Relaxed structures: YZrGe

In YZrGe, one Ge atom in 10 was replaced by Al or As. All runs used one cell of 30 atoms, in which the atoms and the lattice relaxed.

YZrGe (I4/mmm), relaxed in r2SCAN+D3(BJ)+SOC:
{"group": "I4/mmm", "cell": {"a": 4.126, "c": 15.899}, "sites": [["Ge", "4e", 0, 0, 0.3684], ["Y", "4e", 0, 0, 0.177], ["Zr", "4c", 0, 0.5, 0]]}

YZrGe (I4/mmm), relaxed in HSE06:
{"group": "I4/mmm", "cell": {"a": 4.149, "c": 15.953}, "sites": [["Ge", "4e", 0, 0, 0.3694], ["Y", "4e", 0, 0, 0.1764], ["Zr", "4c", 0, 0.5, 0]]}

Al substituting for Ge in YZrGe (I4/mmm), 1 in 10, relaxed in r2SCAN:
{"group": "I4", "cell": {"a": 9.305, "c": 16.011}, "sites": [["Al", "2a", 0, 0, 0.1696], ["Ge", "2a", 0, 0, 0.4309], ["Ge", "8c", 0.0999, 0.3006, 0.9311], ["Ge", "8c", 0.1017, 0.299, 0.6688], ["Y", "2a", 0, 0, 0.6235], ["Y", "2a", 0, 0, 0.9749], ["Y", "8c", 0.1006, 0.3001, 0.4764], ["Y", "8c", 0.101, 0.3053, 0.1231], ["Zr", "4b", 0, 0.5, 0.2999], ["Zr", "8c", 0.097, 0.7991, 0.8004], ["Zr", "8c", 0.1009, 0.7985, 0.3005]]}

Al substituting for Ge in YZrGe (I4/mmm), 1 in 10, relaxed in PBEsol:
{"group": "I4", "cell": {"a": 9.17, "c": 15.91}, "sites": [["Al", "2a", 0, 0, 0.1692], ["Ge", "2a", 0, 0, 0.4307], ["Ge", "8c", 0.0996, 0.3008, 0.9306], ["Ge", "8c", 0.1025, 0.2992, 0.6693], ["Y", "2a", 0, 0, 0.6229], ["Y", "2a", 0, 0, 0.9751], ["Y", "8c", 0.1007, 0.2997, 0.4772], ["Y", "8c", 0.1012, 0.3063, 0.1222], ["Zr", "4b", 0, 0.5, 0.2997], ["Zr", "8c", 0.0981, 0.7994, 0.8004], ["Zr", "8c", 0.1006, 0.7988, 0.3009]]}

Al substituting for Ge in YZrGe (I4/mmm), 1 in 10, relaxed in r2SCAN+D3(BJ)+SOC:
{"group": "I4", "cell": {"a": 9.248, "c": 15.94}, "sites": [["Al", "2a", 0, 0, 0.1694], ["Ge", "2a", 0, 0, 0.4312], ["Ge", "8c", 0.0998, 0.3006, 0.9314], ["Ge", "8c", 0.1018, 0.299, 0.6685], ["Y", "2a", 0, 0, 0.6229], ["Y", "2a", 0, 0, 0.9753], ["Y", "8c", 0.1007, 0.3001, 0.4769], ["Y", "8c", 0.1011, 0.3053, 0.1225], ["Zr", "4b", 0, 0.5, 0.2999], ["Zr", "8c", 0.0972, 0.7992, 0.8004], ["Zr", "8c", 0.1007, 0.7984, 0.3006]]}

Al substituting for Ge in YZrGe (I4/mmm), 1 in 10, relaxed in HSE06:
{"group": "I4", "cell": {"a": 9.299, "c": 15.989}, "sites": [["Al", "2a", 0, 0, 0.1707], ["Ge", "2a", 0, 0, 0.4295], ["Ge", "8c", 0.1, 0.3004, 0.9305], ["Ge", "8c", 0.1017, 0.2987, 0.6694], ["Y", "2a", 0, 0, 0.6233], ["Y", "2a", 0, 0, 0.9752], ["Y", "8c", 0.1006, 0.3002, 0.4763], ["Y", "8c", 0.101, 0.3057, 0.1232], ["Zr", "4b", 0, 0.5, 0.2999], ["Zr", "8c", 0.0954, 0.7985, 0.8004], ["Zr", "8c", 0.1015, 0.7975, 0.3005]]}

As substituting for Ge in YZrGe (I4/mmm), 1 in 10, relaxed in r2SCAN:
{"group": "I4", "cell": {"a": 9.267, "c": 15.977}, "sites": [["As", "2a", 0, 0, 0.1684], ["Ge", "2a", 0, 0, 0.4323], ["Ge", "8c", 0.1, 0.2999, 0.9312], ["Ge", "8c", 0.1001, 0.3008, 0.6686], ["Y", "2a", 0, 0, 0.6236], ["Y", "2a", 0, 0, 0.9758], ["Y", "8c", 0.1, 0.2997, 0.1233], ["Y", "8c", 0.1006, 0.3, 0.4766], ["Zr", "4b", 0, 0.5, 0.2999], ["Zr", "8c", 0.0995, 0.8005, 0.3006], ["Zr", "8c", 0.1017, 0.8003, 0.7997]]}

As substituting for Ge in YZrGe (I4/mmm), 1 in 10, relaxed in PBEsol:
{"group": "I4", "cell": {"a": 9.138, "c": 15.851}, "sites": [["As", "2a", 0, 0, 0.169], ["Ge", "2a", 0, 0, 0.4317], ["Ge", "8c", 0.0996, 0.3006, 0.669], ["Ge", "8c", 0.1002, 0.2999, 0.9309], ["Y", "2a", 0, 0, 0.6228], ["Y", "2a", 0, 0, 0.9768], ["Y", "8c", 0.1, 0.2991, 0.1228], ["Y", "8c", 0.1005, 0.3002, 0.4773], ["Zr", "4b", 0, 0.5, 0.3], ["Zr", "8c", 0.0994, 0.8003, 0.3002], ["Zr", "8c", 0.1014, 0.8004, 0.7998]]}

As substituting for Ge in YZrGe (I4/mmm), 1 in 10, relaxed in r2SCAN+D3(BJ)+SOC:
{"group": "I4", "cell": {"a": 9.21, "c": 15.902}, "sites": [["As", "2a", 0, 0, 0.1679], ["Ge", "2a", 0, 0, 0.4327], ["Ge", "8c", 0.1, 0.2999, 0.9315], ["Ge", "8c", 0.1001, 0.3008, 0.6684], ["Y", "2a", 0, 0, 0.6232], ["Y", "2a", 0, 0, 0.9763], ["Y", "8c", 0.1, 0.2996, 0.1228], ["Y", "8c", 0.1005, 0.2999, 0.4771], ["Zr", "4b", 0, 0.5, 0.2999], ["Zr", "8c", 0.0992, 0.8007, 0.3005], ["Zr", "8c", 0.1019, 0.8004, 0.7998]]}

As substituting for Ge in YZrGe (I4/mmm), 1 in 10, relaxed in HSE06:
{"group": "I4", "cell": {"a": 9.256, "c": 15.961}, "sites": [["As", "2a", 0, 0, 0.1695], ["Ge", "2a", 0, 0, 0.4317], ["Ge", "8c", 0.0999, 0.2997, 0.9304], ["Ge", "8c", 0.1002, 0.301, 0.6694], ["Y", "2a", 0, 0, 0.6237], ["Y", "2a", 0, 0, 0.9756], ["Y", "8c", 0.1, 0.2997, 0.1235], ["Y", "8c", 0.1007, 0.3, 0.4764], ["Zr", "4b", 0, 0.5, 0.2999], ["Zr", "8c", 0.0995, 0.8008, 0.3005], ["Zr", "8c", 0.1019, 0.8004, 0.7997]]}
